Relaxed structures from a DFT study of a vacancy of Sn next to interstitial H in SnO2 (P42/mnm)

They can include metastable forms, forms that only their symmetry keeps from distorting, and reference structures, such as a clean host or a free molecule. Many lattices were held, and may come from another functional. Learned potentials proposed many of the starting structures, and made any amorphous part.

A supercell with the defect (1 H, 80 O and 39 Sn atoms, charge -2, net moment 1 μB), relaxed in HSE06:
120
Lattice="9.5191 -4.7596 -6.4013 -4.7596 -9.5191 6.4013 -9.5191 4.7596 -6.4013" pbc="T T T"
Sn -0.006 -0.005 -12.794
O 0.908 -0.939 -11.19
O 1.462 -3.307 -9.612
O -1.449 -1.461 -9.578
O -3.3 1.46 -9.599
O -0.847 -3.62 -8.174
O -3.858 -5.682 -8.015
O 3.87 -3.85 -8.017
Sn 2.352 -2.432 -7.956
Sn -2.446 -2.32 -7.979
O -3.864 -0.886 -8.006
O 0.93 -0.9 -8.004
O -5.681 0.933 -8.001
O -3.343 -8.102 -6.394
O 3.332 -6.25 -6.397
O -1.51 -6.248 -6.416
Sn -4.744 -4.766 -6.409
Sn 4.75 -4.765 -6.395
O -3.315 -3.286 -6.415
O 1.528 -3.282 -6.382
O 6.218 -3.304 -6.399
O -6.217 -1.453 -6.423
O -1.504 -1.398 -6.406
Sn -4.772 0.013 -6.392
Sn 0.004 -0.007 -6.399
O -8.052 1.458 -6.399
O -3.303 1.458 -6.403
H 0.721 -5.3 -5.616
O -8.573 -0.952 -4.852
O -5.703 -8.611 -4.784
O -0.928 -8.62 -4.796
O 3.84 -8.615 -4.798
Sn 2.396 -7.165 -4.818
Sn 7.164 -7.166 -4.781
Sn -7.137 -7.14 -4.801
Sn -2.349 -7.091 -4.843
O -3.865 -5.673 -4.787
O 0.96 -5.703 -4.757
O 5.704 -5.687 -4.792
O -5.681 -3.844 -4.826
O 3.866 -3.829 -4.796
Sn -7.124 -2.399 -4.818
Sn -2.341 -2.399 -4.785
Sn 2.349 -2.392 -4.835
O -3.824 -0.925 -4.816
O 0.916 -0.888 -4.784
O -5.677 0.925 -4.793
Sn -7.139 2.383 -4.786
O -0.97 -3.766 -4.688
O -1.467 -10.989 -3.173
Sn -4.739 -9.504 -3.195
Sn -0.015 -9.531 -3.203
Sn 4.754 -9.52 -3.195
O 1.46 -8.072 -3.217
O -3.293 -8.044 -3.224
O 6.187 -8.039 -3.187
O -6.22 -6.211 -3.2
O -1.452 -6.219 -3.194
O 3.313 -6.227 -3.213
Sn -9.516 -4.775 -3.211
Sn -4.77 -4.738 -3.199
Sn -0.059 -4.69 -3.248
Sn 4.748 -4.747 -3.213
O -8.024 -3.364 -3.239
O -3.361 -3.255 -3.168
O 1.478 -3.305 -3.19
O -6.163 -1.498 -3.237
O -10.995 -1.438 -3.201
O -1.5 -1.383 -3.165
Sn -9.426 -0.1 -3.18
Sn -4.741 -0.026 -3.202
O -3.297 1.45 -3.204
O -8.548 -0.986 -1.692
Sn 2.373 -11.9 -1.599
O 0.939 -10.431 -1.612
O -5.678 -8.58 -1.601
O -0.908 -8.577 -1.61
O 3.824 -8.589 -1.601
Sn -7.138 -7.134 -1.6
Sn -2.377 -7.135 -1.614
Sn 2.358 -7.123 -1.621
O -8.602 -5.7 -1.598
O -3.842 -5.678 -1.602
O 0.904 -5.66 -1.638
O -10.438 -3.87 -1.618
O -5.702 -3.84 -1.593
O -0.936 -3.815 -1.571
Sn -11.868 -2.366 -1.562
Sn -7.169 -2.361 -1.618
Sn -2.383 -2.369 -1.59
Sn 2.377 -2.372 -1.61
O -3.828 -0.919 -1.578
O 0.908 -0.933 -1.601
O 3.303 -10.979 -0.002
O -1.421 -10.929 -0.004
Sn 0.001 -9.511 -0.007
O -3.301 -8.053 -0.002
O 1.459 -8.063 -0.022
O -10.978 -6.219 0.003
O -6.218 -6.213 0.001
O -1.463 -6.214 -0.002
Sn -9.523 -4.751 -0.002
Sn -4.76 -4.757 -0.005
Sn 0 -4.756 -0.01
O -8.036 -3.341 0.003
O -3.301 -3.305 0.018
O -1.455 -1.462 0.022
O 0.936 -10.442 1.591
O -5.673 -8.57 1.598
O -0.907 -8.574 1.603
Sn -7.141 -7.14 1.6
Sn -2.38 -7.135 1.61
O -8.603 -5.698 1.6
O -3.841 -5.68 1.6
O -0.897 -3.866 1.623
O -1.459 -10.981 3.178
Sn -4.764 -9.498 3.211
O -3.297 -8.048 3.223
O -6.222 -6.217 3.2
O -5.694 -8.59 4.811
